Relaxed structures from a DFT study of CH on P's site in free-standing monolayer phosphorene

They can include metastable forms and reference structures, such as a clean host or a free molecule. Learned potentials proposed many of the starting structures, and made any amorphous part.

A slab (CHP143), relaxed in rev-vdW-DF2:
145
Lattice="19.8523 0 0 0 27.2467 0 0 0 18" pbc="T T F"
P 1.636 2.671 7.668
P 18.216 2.671 7.669
P 0 4.188 7.695
P 3.313 26.843 7.724
P 16.539 26.843 7.723
P 4.949 2.645 7.788
P 8.267 2.637 7.813
P 11.586 2.637 7.813
P 14.903 2.645 7.788
P 3.303 4.143 7.776
P 6.613 4.133 7.802
P 9.926 4.128 7.814
P 13.239 4.133 7.802
P 16.55 4.143 7.776
P 1.659 7.21 7.777
P 4.961 7.193 7.799
P 8.272 7.184 7.815
P 11.58 7.184 7.815
P 14.891 7.192 7.8
P 18.193 7.209 7.776
P 0 8.699 7.792
P 3.317 8.698 7.799
P 6.62 8.679 7.815
P 9.926 8.677 7.818
P 13.233 8.679 7.815
P 16.536 8.698 7.798
P 1.656 11.744 7.809
P 4.966 11.741 7.816
P 8.273 11.739 7.821
P 11.58 11.739 7.821
P 14.886 11.741 7.816
P 18.197 11.744 7.809
P 0 13.237 7.813
P 3.312 13.236 7.816
P 6.62 13.234 7.821
P 9.926 13.232 7.823
P 13.232 13.234 7.821
P 16.54 13.236 7.816
P 1.655 16.287 7.816
P 4.965 16.288 7.819
P 8.272 16.292 7.823
P 11.58 16.292 7.823
P 14.887 16.288 7.819
P 18.197 16.287 7.816
P 0 17.779 7.814
P 3.31 17.781 7.816
P 6.617 17.784 7.82
P 9.926 17.785 7.824
P 13.235 17.784 7.82
P 16.542 17.781 7.816
P 1.656 20.829 7.804
P 4.958 20.845 7.814
P 8.272 20.836 7.818
P 11.58 20.836 7.818
P 14.894 20.844 7.814
P 18.196 20.829 7.805
P 0 22.32 7.789
P 3.299 22.334 7.804
P 6.619 22.332 7.813
P 9.926 22.331 7.816
P 13.233 22.331 7.813
P 16.552 22.334 7.804
P 4.969 25.348 7.772
P 14.883 25.347 7.77
P 1.605 25.417 7.785
P 8.272 25.38 7.812
P 11.58 25.381 7.811
P 18.247 25.417 7.784
P 6.607 26.862 7.796
P 9.926 26.874 7.818
P 13.245 26.863 7.795
P 0 26.968 7.817
C 0 0.636 9.471
P 3.233 0.366 9.829
P 16.619 0.365 9.829
P 1.497 1.793 9.751
P 18.354 1.792 9.751
P 0 4.909 9.848
P 6.573 0.383 9.927
P 9.926 0.386 9.947
P 13.279 0.383 9.926
P 4.894 1.875 9.91
P 8.249 1.873 9.941
P 11.604 1.873 9.94
P 14.959 1.875 9.91
P 3.288 4.905 9.906
P 6.607 4.907 9.926
P 9.926 4.906 9.938
P 13.246 4.907 9.926
P 16.564 4.905 9.906
P 1.644 6.407 9.892
P 4.948 6.396 9.92
P 8.267 6.399 9.937
P 11.585 6.399 9.937
P 14.905 6.396 9.92
P 18.208 6.407 9.892
P 0 9.463 9.923
P 3.307 9.463 9.928
P 6.615 9.459 9.939
P 9.926 9.458 9.942
P 13.237 9.459 9.939
P 16.545 9.463 9.928
P 1.653 10.957 9.931
P 4.963 10.956 9.939
P 8.271 10.952 9.943
P 11.581 10.952 9.943
P 14.889 10.956 9.938
P 18.199 10.957 9.931
P 0 14.013 9.938
P 3.309 14.013 9.941
P 6.618 14.014 9.945
P 9.926 14.016 9.947
P 13.234 14.014 9.945
P 16.543 14.013 9.941
P 1.654 15.507 9.94
P 4.963 15.508 9.944
P 8.271 15.509 9.947
P 11.581 15.509 9.946
P 14.889 15.508 9.943
P 18.198 15.507 9.94
P 0 18.564 9.936
P 3.308 18.565 9.939
P 6.614 18.57 9.942
P 9.926 18.567 9.947
P 13.238 18.57 9.942
P 16.544 18.565 9.939
P 1.653 20.058 9.932
P 4.958 20.063 9.939
P 8.271 20.061 9.943
P 11.581 20.061 9.943
P 14.894 20.063 9.938
P 18.199 20.058 9.932
P 0 23.113 9.907
P 3.293 23.13 9.925
P 6.609 23.116 9.935
P 9.926 23.113 9.939
P 13.243 23.116 9.934
P 16.559 23.13 9.924
P 1.635 24.623 9.906
P 4.955 24.613 9.909
P 8.268 24.606 9.937
P 11.584 24.606 9.937
P 14.897 24.613 9.908
P 18.217 24.623 9.905
H 0.001 27.189 10.332
